Relaxed structures from a DFT study of CoSi2 (Fm-3m); fluorite-type structure, under a constant hydrostatic tension of 2 GPa, in tension along [111]

They can include metastable forms, forms that only their symmetry keeps from distorting, and reference structures, such as a clean host or a free molecule. Many lattices were held, and may come from another functional.

The crystal (CoSi2), relaxed in r2SCAN with its tensile strain held at 1% and its other strains free, under a hydrostatic tension of 2 GPa:
{"group": "R-3m", "cell": {"a": 3.759, "c": 9.326}, "sites": [["Co", "3a", 0, 0, 0], ["Si", "6c", 0, 0, 0.2487]]}

The crystal (CoSi2), relaxed in r2SCAN with its tensile strain held at 2.5% and its other strains free, under a hydrostatic tension of 2 GPa:
{"group": "R-3m", "cell": {"a": 3.744, "c": 9.465}, "sites": [["Co", "3a", 0, 0, 0], ["Si", "6c", 0, 0, 0.2467]]}

The crystal (CoSi2), relaxed in r2SCAN with its tensile strain held at 5% and its other strains free, under a hydrostatic tension of 2 GPa:
{"group": "R-3m", "cell": {"a": 3.717, "c": 9.695}, "sites": [["Co", "3a", 0, 0, 0], ["Si", "6c", 0, 0, 0.2435]]}

The crystal (CoSi2), relaxed in r2SCAN with its tensile strain held at 7.5% and its other strains free, under a hydrostatic tension of 2 GPa:
{"group": "R-3m", "cell": {"a": 3.687, "c": 9.926}, "sites": [["Co", "3a", 0, 0, 0], ["Si", "6c", 0, 0, 0.2396]]}

The crystal (CoSi2), relaxed in r2SCAN with its tensile strain held at 10% and its other strains free, under a hydrostatic tension of 2 GPa:
{"group": "R-3m", "cell": {"a": 3.657, "c": 10.157}, "sites": [["Co", "3a", 0, 0, 0], ["Si", "6c", 0, 0, 0.2359]]}

The crystal (CoSi2), relaxed in r2SCAN with its tensile strain held at 12.5% and its other strains free, under a hydrostatic tension of 2 GPa:
{"group": "R-3m", "cell": {"a": 3.639, "c": 10.388}, "sites": [["Co", "3a", 0, 0, 0], ["Si", "6c", 0, 0, 0.2341]]}

The crystal (CoSi2), relaxed in r2SCAN with its tensile strain held at 8.75% and its other strains free, under a hydrostatic tension of 2 GPa:
{"group": "R-3m", "cell": {"a": 3.672, "c": 10.042}, "sites": [["Co", "3a", 0, 0, 0], ["Si", "6c", 0, 0, 0.2377]]}

The crystal (CoSi2), relaxed in r2SCAN with its tensile strain held at 9.38% and its other strains free, under a hydrostatic tension of 2 GPa:
{"group": "R-3m", "cell": {"a": 3.664, "c": 10.1}, "sites": [["Co", "3a", 0, 0, 0], ["Si", "6c", 0, 0, 0.2367]]}

The crystal (CoSi2), relaxed in r2SCAN with its tensile strain held at 15% and its other strains free, under a hydrostatic tension of 2 GPa:
{"group": "R-3m", "cell": {"a": 3.624, "c": 10.619}, "sites": [["Co", "3a", 0, 0, 0], ["Si", "6c", 0, 0, 0.2329]]}

The crystal (CoSi2), relaxed in r2SCAN with its tensile strain held at 17.5% and its other strains free, under a hydrostatic tension of 2 GPa:
{"group": "R-3m", "cell": {"a": 3.611, "c": 10.85}, "sites": [["Co", "3a", 0, 0, 0], ["Si", "6c", 0, 0, 0.232]]}

The crystal (CoSi2), relaxed in r2SCAN with its tensile strain held at 20% and its other strains free, under a hydrostatic tension of 2 GPa:
{"group": "R-3m", "cell": {"a": 3.598, "c": 11.081}, "sites": [["Co", "3a", 0, 0, 0], ["Si", "6c", 0, 0, 0.2313]]}

The crystal (CoSi2), relaxed in r2SCAN with its tensile strain held at 22.5% and its other strains free, under a hydrostatic tension of 2 GPa:
{"group": "R-3m", "cell": {"a": 3.585, "c": 11.311}, "sites": [["Co", "3a", 0, 0, 0], ["Si", "6c", 0, 0, 0.2308]]}

The crystal (CoSi2), relaxed in r2SCAN with its tensile strain held at 25% and its other strains free, under a hydrostatic tension of 2 GPa:
{"group": "R-3m", "cell": {"a": 3.572, "c": 11.542}, "sites": [["Co", "3a", 0, 0, 0], ["Si", "6c", 0, 0, 0.2303]]}

The crystal (CoSi2), relaxed in r2SCAN with its tensile strain held at 27.5% and its other strains free, under a hydrostatic tension of 2 GPa:
{"group": "R-3m", "cell": {"a": 3.558, "c": 11.773}, "sites": [["Co", "3a", 0, 0, 0], ["Si", "6c", 0, 0, 0.2299]]}

The crystal (CoSi2), relaxed in r2SCAN with its tensile strain held at 30% and its other strains free, under a hydrostatic tension of 2 GPa:
{"group": "R-3m", "cell": {"a": 3.545, "c": 12.004}, "sites": [["Co", "3a", 0, 0, 0], ["Si", "6c", 0, 0, 0.2295]]}

The crystal (CoSi2), relaxed in r2SCAN with its tensile strain held at 35% and its other strains free, under a hydrostatic tension of 2 GPa:
{"group": "R-3m", "cell": {"a": 3.511, "c": 12.466}, "sites": [["Co", "3a", 0, 0, 0], ["Si", "6c", 0, 0, 0.2282]]}

The crystal (CoSi2), relaxed in r2SCAN with its tensile strain held at 37.5% and its other strains free, under a hydrostatic tension of 2 GPa:
{"group": "R-3m", "cell": {"a": 3.483, "c": 12.696}, "sites": [["Co", "3a", 0, 0, 0], ["Si", "6c", 0, 0, 0.2279]]}

The crystal (CoSi2), relaxed in r2SCAN with its tensile strain held at 32.5% and its other strains free, under a hydrostatic tension of 2 GPa:
{"group": "R-3m", "cell": {"a": 3.529, "c": 12.235}, "sites": [["Co", "3a", 0, 0, 0], ["Si", "6c", 0, 0, 0.2288]]}

The crystal (CoSi2), relaxed in PBEsol with its tensile strain held at 1% and its other strains free, under a hydrostatic tension of 2 GPa:
{"group": "R-3m", "cell": {"a": 3.761, "c": 9.33}, "sites": [["Co", "3a", 0, 0, 0], ["Si", "6c", 0, 0, 0.2488]]}

The crystal (CoSi2), relaxed in PBEsol with its tensile strain held at 2.5% and its other strains free, under a hydrostatic tension of 2 GPa:
{"group": "R-3m", "cell": {"a": 3.745, "c": 9.469}, "sites": [["Co", "3a", 0, 0, 0], ["Si", "6c", 0, 0, 0.2469]]}

The crystal (CoSi2), relaxed in PBEsol with its tensile strain held at 5% and its other strains free, under a hydrostatic tension of 2 GPa:
{"group": "R-3m", "cell": {"a": 3.717, "c": 9.7}, "sites": [["Co", "3a", 0, 0, 0], ["Si", "6c", 0, 0, 0.2438]]}

The crystal (CoSi2), relaxed in PBEsol with its tensile strain held at 7.5% and its other strains free, under a hydrostatic tension of 2 GPa:
{"group": "R-3m", "cell": {"a": 3.687, "c": 9.931}, "sites": [["Co", "3a", 0, 0, 0], ["Si", "6c", 0, 0, 0.2403]]}

The crystal (CoSi2), relaxed in PBEsol with its tensile strain held at 10% and its other strains free, under a hydrostatic tension of 2 GPa:
{"group": "R-3m", "cell": {"a": 3.657, "c": 10.162}, "sites": [["Co", "3a", 0, 0, 0], ["Si", "6c", 0, 0, 0.2372]]}

The crystal (CoSi2), relaxed in PBEsol with its tensile strain held at 12.5% and its other strains free, under a hydrostatic tension of 2 GPa:
{"group": "R-3m", "cell": {"a": 3.635, "c": 10.393}, "sites": [["Co", "3a", 0, 0, 0], ["Si", "6c", 0, 0, 0.2356]]}

The crystal (CoSi2), relaxed in PBEsol with its tensile strain held at 8.75% and its other strains free, under a hydrostatic tension of 2 GPa:
{"group": "R-3m", "cell": {"a": 3.672, "c": 10.046}, "sites": [["Co", "3a", 0, 0, 0], ["Si", "6c", 0, 0, 0.2387]]}

The crystal (CoSi2), relaxed in PBEsol with its tensile strain held at 15% and its other strains free, under a hydrostatic tension of 2 GPa:
{"group": "R-3m", "cell": {"a": 3.619, "c": 10.624}, "sites": [["Co", "3a", 0, 0, 0], ["Si", "6c", 0, 0, 0.2349]]}

The crystal (CoSi2), relaxed in PBEsol with its tensile strain held at 17.5% and its other strains free, under a hydrostatic tension of 2 GPa:
{"group": "R-3m", "cell": {"a": 3.604, "c": 10.855}, "sites": [["Co", "3a", 0, 0, 0], ["Si", "6c", 0, 0, 0.2344]]}

The crystal (CoSi2), relaxed in PBEsol with its tensile strain held at 20% and its other strains free, under a hydrostatic tension of 2 GPa:
{"group": "R-3m", "cell": {"a": 3.59, "c": 11.085}, "sites": [["Co", "3a", 0, 0, 0], ["Si", "6c", 0, 0, 0.2344]]}

The crystal (CoSi2), relaxed in PBEsol with its tensile strain held at 22.5% and its other strains free, under a hydrostatic tension of 2 GPa:
{"group": "R-3m", "cell": {"a": 3.576, "c": 11.316}, "sites": [["Co", "3a", 0, 0, 0], ["Si", "6c", 0, 0, 0.2345]]}

The crystal (CoSi2), relaxed in PBEsol with its tensile strain held at 25% and its other strains free, under a hydrostatic tension of 2 GPa:
{"group": "R-3m", "cell": {"a": 3.562, "c": 11.547}, "sites": [["Co", "3a", 0, 0, 0], ["Si", "6c", 0, 0, 0.2346]]}

The crystal (CoSi2), relaxed in PBEsol with its tensile strain held at 27.5% and its other strains free, under a hydrostatic tension of 2 GPa:
{"group": "R-3m", "cell": {"a": 3.549, "c": 11.778}, "sites": [["Co", "3a", 0, 0, 0], ["Si", "6c", 0, 0, 0.235]]}

The crystal (CoSi2), relaxed in PBEsol with its tensile strain held at 32.5% and its other strains free, under a hydrostatic tension of 2 GPa:
{"group": "R-3m", "cell": {"a": 3.523, "c": 12.24}, "sites": [["Co", "3a", 0, 0, 0], ["Si", "6c", 0, 0, 0.2367]]}

The crystal (CoSi2), relaxed in PBEsol with its tensile strain held at 35% and its other strains free, under a hydrostatic tension of 2 GPa:
{"group": "R-3m", "cell": {"a": 3.505, "c": 12.471}, "sites": [["Co", "3a", 0, 0, 0], ["Si", "6c", 0, 0, 0.2382]]}

The crystal (CoSi2), relaxed in PBEsol with its tensile strain held at 30% and its other strains free, under a hydrostatic tension of 2 GPa:
{"group": "R-3m", "cell": {"a": 3.536, "c": 12.009}, "sites": [["Co", "3a", 0, 0, 0], ["Si", "6c", 0, 0, 0.2358]]}

The crystal (CoSi2), relaxed in RPBE with its tensile strain held at 1% and its other strains free, under a hydrostatic tension of 2 GPa:
{"group": "R-3m", "cell": {"a": 3.813, "c": 9.459}, "sites": [["Co", "3a", 0, 0, 0], ["Si", "6c", 0, 0, 0.2487]]}

The crystal (CoSi2), relaxed in RPBE with its tensile strain held at 2.5% and its other strains free, under a hydrostatic tension of 2 GPa:
{"group": "R-3m", "cell": {"a": 3.797, "c": 9.6}, "sites": [["Co", "3a", 0, 0, 0], ["Si", "6c", 0, 0, 0.2467]]}

The crystal (CoSi2), relaxed in RPBE with its tensile strain held at 5% and its other strains free, under a hydrostatic tension of 2 GPa:
{"group": "R-3m", "cell": {"a": 3.769, "c": 9.834}, "sites": [["Co", "3a", 0, 0, 0], ["Si", "6c", 0, 0, 0.2432]]}

The crystal (CoSi2), relaxed in RPBE with its tensile strain held at 7.5% and its other strains free, under a hydrostatic tension of 2 GPa:
{"group": "R-3m", "cell": {"a": 3.737, "c": 10.068}, "sites": [["Co", "3a", 0, 0, 0], ["Si", "6c", 0, 0, 0.2391]]}

The crystal (CoSi2), relaxed in RPBE with its tensile strain held at 10% and its other strains free, under a hydrostatic tension of 2 GPa:
{"group": "R-3m", "cell": {"a": 3.707, "c": 10.302}, "sites": [["Co", "3a", 0, 0, 0], ["Si", "6c", 0, 0, 0.2357]]}

The crystal (CoSi2), relaxed in RPBE with its tensile strain held at 12.5% and its other strains free, under a hydrostatic tension of 2 GPa:
{"group": "R-3m", "cell": {"a": 3.688, "c": 10.536}, "sites": [["Co", "3a", 0, 0, 0], ["Si", "6c", 0, 0, 0.2341]]}

The crystal (CoSi2), relaxed in RPBE with its tensile strain held at 15% and its other strains free, under a hydrostatic tension of 2 GPa:
{"group": "R-3m", "cell": {"a": 3.673, "c": 10.771}, "sites": [["Co", "3a", 0, 0, 0], ["Si", "6c", 0, 0, 0.233]]}

The crystal (CoSi2), relaxed in RPBE with its tensile strain held at 17.5% and its other strains free, under a hydrostatic tension of 2 GPa:
{"group": "R-3m", "cell": {"a": 3.66, "c": 11.005}, "sites": [["Co", "3a", 0, 0, 0], ["Si", "6c", 0, 0, 0.2325]]}

The crystal (CoSi2), relaxed in RPBE with its tensile strain held at 20% and its other strains free, under a hydrostatic tension of 2 GPa:
{"group": "R-3m", "cell": {"a": 3.646, "c": 11.239}, "sites": [["Co", "3a", 0, 0, 0], ["Si", "6c", 0, 0, 0.2318]]}

The crystal (CoSi2), relaxed in RPBE with its tensile strain held at 22.5% and its other strains free, under a hydrostatic tension of 2 GPa:
{"group": "R-3m", "cell": {"a": 3.632, "c": 11.473}, "sites": [["Co", "3a", 0, 0, 0], ["Si", "6c", 0, 0, 0.2314]]}

The crystal (CoSi2), relaxed in RPBE with its tensile strain held at 25% and its other strains free, under a hydrostatic tension of 2 GPa:
{"group": "R-3m", "cell": {"a": 3.618, "c": 11.707}, "sites": [["Co", "3a", 0, 0, 0], ["Si", "6c", 0, 0, 0.2313]]}

The crystal (CoSi2), relaxed in RPBE with its tensile strain held at 27.5% and its other strains free, under a hydrostatic tension of 2 GPa:
{"group": "R-3m", "cell": {"a": 3.605, "c": 11.941}, "sites": [["Co", "3a", 0, 0, 0], ["Si", "6c", 0, 0, 0.2313]]}

The crystal (CoSi2), relaxed in RPBE with its tensile strain held at 35% and its other strains free, under a hydrostatic tension of 2 GPa:
{"group": "R-3m", "cell": {"a": 3.551, "c": 12.644}, "sites": [["Co", "3a", 0, 0, 0], ["Si", "6c", 0, 0, 0.2307]]}

The crystal (CoSi2), relaxed in RPBE with its tensile strain held at 37.5% and its other strains free, under a hydrostatic tension of 2 GPa:
{"group": "R-3m", "cell": {"a": 3.524, "c": 12.878}, "sites": [["Co", "3a", 0, 0, 0], ["Si", "6c", 0, 0, 0.2309]]}

The crystal (CoSi2), relaxed in RPBE with its tensile strain held at 32.5% and its other strains free, under a hydrostatic tension of 2 GPa:
{"group": "R-3m", "cell": {"a": 3.57, "c": 12.41}, "sites": [["Co", "3a", 0, 0, 0], ["Si", "6c", 0, 0, 0.2309]]}

The crystal (CoSi2), relaxed in RPBE with its tensile strain held at 30% and its other strains free, under a hydrostatic tension of 2 GPa:
{"group": "R-3m", "cell": {"a": 3.588, "c": 12.175}, "sites": [["Co", "3a", 0, 0, 0], ["Si", "6c", 0, 0, 0.2309]]}

The crystal (CoSi2), relaxed in RPBE with its tensile strain held at 8.75% and its other strains free, under a hydrostatic tension of 2 GPa:
{"group": "R-3m", "cell": {"a": 3.722, "c": 10.185}, "sites": [["Co", "3a", 0, 0, 0], ["Si", "6c", 0, 0, 0.2373]]}

The crystal (CoSi2), relaxed in RPBE with its tensile strain held at 9.38% and its other strains free, under a hydrostatic tension of 2 GPa:
{"group": "R-3m", "cell": {"a": 3.714, "c": 10.244}, "sites": [["Co", "3a", 0, 0, 0], ["Si", "6c", 0, 0, 0.2364]]}

The crystal (CoSi2), relaxed in RPBE with its tensile strain held at 6.25% and its other strains free, under a hydrostatic tension of 2 GPa:
{"group": "R-3m", "cell": {"a": 3.753, "c": 9.951}, "sites": [["Co", "3a", 0, 0, 0], ["Si", "6c", 0, 0, 0.241]]}
